Relaxed structures: Cmc21 Si2N2O(110) on I41/amd TiO2(101)

3 cells of Si2N2O(110) on 4 of TiO2(101), with [1-10] along [1-1-1]; the film is strained by +4.7% and −2.4% in the plane and −1.5% along its normal. The learned potential PET-MAD placed the film on the substrate, for up to three pairs of terminations. DFT then relaxed up to 6 Å on each side of the interface, with the rest of the substrate held and the rest of the film rigid, and the same atoms of each slab alone.

The strained slab of Cmc21 Si2N2O(110) alone (48 N, 24 O and 48 Si atoms), relaxed in r2SCAN+rVV10:
120
Lattice="1.8927 5.1208 0 -13.2486 5.1208 0 0 0 30.24" pbc="T T F"
N -0.135 1.803 6.676
N -4.551 3.51 6.676
N -8.967 5.217 6.676
Si -1.666 1.97 7.117
Si -6.082 3.677 7.117
Si -10.498 5.384 7.117
O -0.807 5.87 7.247
O -5.223 7.576 7.246
O -9.639 9.284 7.247
N -2.062 3.449 7.828
N -6.479 5.156 7.827
N -10.895 6.863 7.828
Si 0.695 2.115 8.089
Si -3.721 3.821 8.089
Si -8.137 5.529 8.09
Si -0.868 4.598 8.323
Si -5.284 6.305 8.323
Si -9.7 8.012 8.323
N 0.614 3.801 8.625
N -3.802 5.508 8.625
N -8.219 7.215 8.625
O 0.131 1.069 9.265
O -4.286 2.776 9.265
O -8.702 4.483 9.265
Si 1.689 4.651 9.714
Si -2.727 6.358 9.714
Si -7.144 8.065 9.714
N -1.336 5.357 9.793
N -5.753 7.064 9.793
N -10.169 8.771 9.793
N 0.961 4.737 11.268
Si -0.727 4.944 11.349
N -3.455 6.444 11.268
Si -5.143 6.651 11.349
N -7.871 8.151 11.268
Si -9.559 8.358 11.349
O -1.47 3.583 11.86
O -5.886 5.29 11.86
O -10.303 6.997 11.86
N -2.863 1.187 12.403
N -7.28 2.894 12.403
N -11.696 4.601 12.403
Si 1.81 4.97 12.748
Si -2.606 6.677 12.748
Si -7.022 8.384 12.748
Si -1.675 2.339 12.909
Si -6.091 4.046 12.909
Si -10.507 5.753 12.909
N -0.217 1.507 13.249
N -4.633 3.214 13.249
N -9.05 4.921 13.249
O 1.171 3.889 13.801
O -3.245 5.596 13.801
O -7.661 7.303 13.801
Si 0.858 2.363 14.313
Si -3.558 4.07 14.313
Si -7.974 5.777 14.313
N -2.174 3.074 14.39
N -6.59 4.781 14.39
N -11.007 6.488 14.39
N 0.121 2.467 15.861
Si -1.569 2.662 15.941
N -4.295 4.174 15.861
Si -5.985 4.369 15.941
N -8.711 5.881 15.861
Si -10.401 6.076 15.941
O -2.316 1.296 16.458
O -6.732 3.003 16.458
O -11.148 4.71 16.458
N -1.816 4.022 17
N -6.232 5.729 17
N -10.648 7.436 17
Si 0.965 2.683 17.346
Si -3.451 4.39 17.346
Si -7.868 6.097 17.346
Si -0.627 5.174 17.507
Si -5.043 6.881 17.507
Si -9.46 8.588 17.507
N 0.83 4.341 17.847
N -3.586 6.048 17.847
N -8.002 7.755 17.847
O 0.326 1.603 18.399
O -4.09 3.31 18.399
O -8.506 5.017 18.399
Si 0.022 0.076 18.905
Si -4.394 1.783 18.905
Si -8.81 3.49 18.905
N -1.107 5.928 18.982
N -5.523 7.634 18.982
N -9.939 9.341 18.982
N 1.188 5.297 20.459
Si -0.508 5.502 20.536
N -3.228 7.004 20.459
Si -4.924 7.208 20.536
N -7.644 8.711 20.459
Si -9.34 8.915 20.536
O -1.26 4.119 20.99
O -5.676 5.826 20.99
O -10.092 7.533 20.99
N -2.636 1.737 21.613
N -7.052 3.444 21.613
N -11.468 5.151 21.613
Si 0.149 0.435 21.925
Si -4.267 2.142 21.925
Si -8.683 3.849 21.925
Si -1.468 2.938 22.158
Si -5.885 4.644 22.158
Si -10.301 6.351 22.158
N 0.015 2.1 22.396
N -4.401 3.807 22.396
N -8.817 5.514 22.396
O 1.294 4.534 23.008
O -3.122 6.24 23.008
O -7.539 7.947 23.008
Si -3.121 4.637 23.116
Si -7.537 6.344 23.116
Si -11.954 8.051 23.116
N -1.878 3.732 23.573
N -6.294 5.439 23.573
N -10.71 7.146 23.573
